Relaxed structures: I-42d CdSnAs2(101) on I41/amd HfSiO4(100)

2 cells of CdSnAs2(101) on 2 of HfSiO4(100), with [010] along [001]; the film is strained by −2.6% and −2.6% in the plane and +2.5% along its normal. The learned potential PET-MAD placed the film on the substrate, for up to three pairs of terminations. DFT then relaxed up to 6 Å on each side of the interface, with the rest of the substrate held and the rest of the film rigid, and the same atoms of each slab alone.

The interface (40 As, 20 Cd, 24 Hf, 96 O, 24 Si and 20 Sn atoms), relaxed in r2SCAN+rVV10:
224
Lattice="5.9625 0 0 0 13.114 0 0 0 61.44" pbc="T T F"
O 5.711 0 6.576
O 4.722 3.277 6.576
O 5.711 6.557 6.576
O 4.722 9.834 6.576
O 3.362 1.182 7.63
O 1.109 2.094 7.628
Si 5.926 3.277 7.633
O 1.108 4.462 7.627
O 3.361 5.371 7.627
Si 4.507 6.555 7.633
O 3.362 7.739 7.63
O 1.109 8.651 7.628
Si 5.926 9.834 7.633
O 1.108 11.019 7.627
O 3.361 11.928 7.627
Si 4.507 13.112 7.633
Hf 1.419 -0.001 7.81
Hf 3.05 3.277 7.81
Hf 1.419 6.556 7.81
Hf 3.05 9.835 7.81
O 4.947 3.279 8.982
O 5.487 6.555 8.981
O 4.947 9.836 8.982
O 5.487 13.112 8.981
O 2.587 3.279 9.829
O 1.883 6.555 9.83
O 2.587 9.836 9.829
O 1.883 13.112 9.83
Si 2.972 -0.001 11.041
Hf 5.941 0 11.033
O 4.043 1.214 11.044
O 0.427 2.063 11.045
Si 1.5 3.277 11.042
Hf 4.493 3.279 11.033
O 0.428 4.492 11.046
O 4.044 5.342 11.044
Si 2.972 6.556 11.041
Hf 5.941 6.557 11.033
O 4.043 7.771 11.044
O 0.427 8.62 11.045
Si 1.5 9.834 11.042
Hf 4.493 9.836 11.033
O 0.428 11.049 11.046
O 4.044 11.899 11.044
O 1.904 0 12.256
O 2.567 3.279 12.256
O 1.904 6.557 12.256
O 2.567 9.835 12.256
O 5.549 0 13.108
O 4.886 3.279 13.108
O 5.549 6.557 13.108
O 4.886 9.835 13.108
Hf 1.491 0 14.322
Si 4.472 0 14.322
O 3.395 1.213 14.322
O 1.077 2.065 14.322
Si 0 3.279 14.322
Hf 2.981 3.279 14.322
O 1.077 4.492 14.322
O 3.395 5.344 14.322
Hf 1.491 6.557 14.322
Si 4.472 6.557 14.322
O 3.395 7.77 14.322
O 1.077 8.622 14.322
Si 0 9.835 14.322
Hf 2.981 9.835 14.322
O 1.077 11.049 14.322
O 3.395 11.901 14.322
O 5.549 0 15.535
O 4.886 3.279 15.535
O 5.549 6.557 15.535
O 4.886 9.835 15.535
O 1.904 0 16.387
O 2.567 3.279 16.387
O 1.904 6.557 16.387
O 2.567 9.835 16.387
Hf 0 0 17.6
Si 2.981 0 17.6
O 4.058 1.213 17.6
O 0.414 2.065 17.6
Si 1.491 3.279 17.6
Hf 4.472 3.279 17.6
O 0.414 4.492 17.6
O 4.058 5.344 17.6
Hf 0 6.557 17.6
Si 2.981 6.557 17.6
O 4.058 7.77 17.6
O 0.414 8.622 17.6
Si 1.491 9.835 17.6
Hf 4.472 9.835 17.6
O 0.414 11.049 17.6
O 4.058 11.901 17.6
O 1.904 0 18.813
O 2.567 3.279 18.813
O 1.904 6.557 18.813
O 2.567 9.835 18.813
O 5.549 0 19.665
O 4.886 3.279 19.665
O 5.549 6.557 19.665
O 4.886 9.835 19.665
Hf 1.506 0.001 20.88
O 3.402 1.203 20.879
O 1.064 2.058 20.882
Hf 2.988 3.279 20.875
Si 5.955 3.278 20.889
O 1.065 4.497 20.879
O 3.402 5.354 20.883
Hf 1.507 6.553 20.886
Si 4.473 6.566 20.872
O 3.4 7.779 20.876
O 1.054 8.62 20.888
Hf 2.946 9.834 20.889
Si 5.942 9.834 20.89
O 1.054 11.048 20.887
O 3.398 11.889 20.865
Si 4.468 13.102 20.865
O 4.862 3.279 22.088
O 5.554 6.584 22.093
O 4.851 9.836 22.108
O 5.549 13.078 22.085
O 2.562 3.285 22.899
O 1.95 13.063 22.943
O 1.939 6.597 22.961
O 2.495 9.835 22.958
O 0.383 2.066 24.045
Si 1.483 3.276 24.121
O 0.399 4.491 24.052
Hf 0.006 6.546 24.103
Hf 4.387 9.823 24.142
Hf 5.961 13.11 24.083
Hf 4.426 3.272 24.187
O 4.066 1.173 24.295
O 4.064 5.361 24.269
Si 2.926 6.541 24.281
O 4.063 7.73 24.293
O 0.367 8.636 24.294
Si 1.503 9.829 24.293
O 0.359 11.018 24.308
O 4.053 11.922 24.314
Si 2.914 13.112 24.281
O 1.692 0.079 25.344
O 2.576 3.227 25.308
O 1.739 6.479 25.379
O 2.7 9.821 25.365
As 5.532 3.517 26.813
Cd 1.563 1.916 27.014
Cd 1.098 5.574 27.526
As 5.61 7.769 27.921
As 3.229 0.592 28.41
Sn 4.339 2.862 28.98
Sn 1.093 9.491 29.188
As 5.732 11.672 29.167
As 2.799 4.935 29.444
Sn 4.361 6.899 30.075
Sn 1.403 0.321 30.245
As 5.958 2.402 30.948
As 2.94 8.934 30.865
Cd 4.523 10.985 31.476
Cd 1.436 4.466 31.629
As 5.784 6.414 32.233
As 2.882 12.873 32.308
Cd 4.416 1.805 32.956
Cd 1.434 8.362 32.956
As 2.862 3.77 33.708
As 5.843 10.327 33.708
Sn 4.38 5.761 34.352
Sn 1.399 12.319 34.352
As 5.856 1.184 35.067
As 2.875 7.741 35.067
Sn 1.4 3.165 35.776
Sn 4.382 9.722 35.776
As 5.841 5.153 36.423
As 2.86 11.71 36.423
Cd 4.413 0.561 37.176
Cd 1.432 7.118 37.176
As 2.843 2.539 37.859
As 5.825 9.096 37.859
Cd 4.416 4.517 38.545
Cd 1.434 11.074 38.545
As 2.862 6.481 39.297
As 5.843 13.039 39.297
Sn 1.399 1.916 39.94
Sn 4.38 8.473 39.94
As 5.856 3.896 40.656
As 2.875 10.453 40.656
Sn 1.4 5.877 41.364
Sn 4.382 12.434 41.364
As 2.86 1.307 42.011
As 5.841 7.864 42.011
Cd 4.413 3.272 42.765
Cd 1.432 9.829 42.765
As 2.843 5.251 43.448
As 5.825 11.808 43.448
Cd 1.434 0.671 44.133
Cd 4.416 7.228 44.133
As 5.843 2.636 44.885
As 2.862 9.193 44.885
Sn 1.399 4.628 45.529
Sn 4.38 11.185 45.529
As 2.875 0.05 46.245
As 5.856 6.607 46.245
Sn 4.382 2.031 46.953
Sn 1.4 8.588 46.953
As 2.86 4.019 47.6
As 5.841 10.576 47.6
Cd 4.413 5.984 48.354
Cd 1.432 12.541 48.354
As 5.863 1.447 49.012
As 2.852 7.984 49.05
Cd 4.381 10.006 49.696
Cd 1.554 3.313 49.811
As 5.953 5.386 50.381
As 2.897 12.016 50.448
Sn 4.425 0.913 51.12
Sn 1.373 7.454 51.167
As 5.833 9.466 51.811
Sn 4.062 4.891 52.02
As 2.783 2.695 52.106
Sn 1.423 11.466 52.549
As 0.142 0.574 53.121
As 2.635 6.6 53.31
Cd 3.887 8.902 53.488
Cd 4.336 12.255 54.249
As 2.47 10.672 54.804

The strained slab of I-42d CdSnAs2(101) alone (40 As, 20 Cd and 20 Sn atoms), relaxed in r2SCAN+rVV10:
80
Lattice="5.9625 0 0 0 13.114 0 0 0 43.2" pbc="T T F"
As 5.445 3.665 7.435
Cd 1.329 2.072 8.004
Cd 0.888 5.439 8.767
As 5.6 7.744 8.957
As 3.108 0.659 9.133
Sn 4.39 2.886 9.702
As 5.745 11.662 10.146
Sn 1.037 9.457 10.262
As 2.839 4.882 10.432
Sn 1.427 0.334 11.138
Sn 4.336 6.884 11.096
As 5.867 2.346 11.795
As 2.958 8.959 11.859
Cd 4.528 11.027 12.444
Cd 1.392 4.349 12.558
As 5.812 6.368 13.202
As 2.865 12.895 13.236
Cd 4.406 1.804 13.902
Cd 1.425 8.361 13.902
As 2.852 3.769 14.654
As 5.833 10.326 14.654
Sn 4.37 5.76 15.297
Sn 1.389 12.317 15.297
As 5.846 1.183 16.013
As 2.865 7.74 16.013
Sn 1.391 3.164 16.721
Sn 4.372 9.721 16.721
As 5.832 5.152 17.368
As 2.85 11.709 17.368
Cd 4.403 0.559 18.122
Cd 1.422 7.116 18.122
As 2.833 2.538 18.805
As 5.815 9.095 18.805
Cd 4.406 4.515 19.49
Cd 1.425 11.072 19.49
As 2.852 6.48 20.242
As 5.833 13.037 20.242
Sn 1.389 1.915 20.886
Sn 4.37 8.472 20.886
As 5.846 3.894 21.602
As 2.865 10.451 21.602
Sn 1.391 5.875 22.31
Sn 4.372 12.432 22.31
As 2.85 1.306 22.957
As 5.832 7.863 22.957
Cd 4.403 3.271 23.711
Cd 1.422 9.828 23.711
As 2.833 5.25 24.393
As 5.815 11.807 24.393
Cd 1.425 0.67 25.079
Cd 4.406 7.227 25.079
As 5.833 2.635 25.831
As 2.852 9.192 25.831
Sn 1.389 4.626 26.474
Sn 4.37 11.183 26.474
As 2.865 0.049 27.19
As 5.846 6.606 27.19
Sn 4.372 2.03 27.899
Sn 1.391 8.587 27.899
As 2.85 4.018 28.545
As 5.832 10.575 28.545
Cd 4.403 5.983 29.299
Cd 1.422 12.54 29.299
As 5.853 1.446 29.958
As 2.842 7.983 29.996
Cd 4.371 10.005 30.642
Cd 1.544 3.312 30.757
As 5.943 5.385 31.327
As 2.887 12.014 31.393
Sn 4.415 0.912 32.066
Sn 1.363 7.452 32.112
As 5.823 9.464 32.757
Sn 4.052 4.889 32.965
As 2.773 2.694 33.052
Sn 1.413 11.465 33.494
As 0.132 0.573 34.067
As 2.625 6.599 34.256
Cd 3.877 8.901 34.433
Cd 4.327 12.254 35.195
As 2.46 10.671 35.749
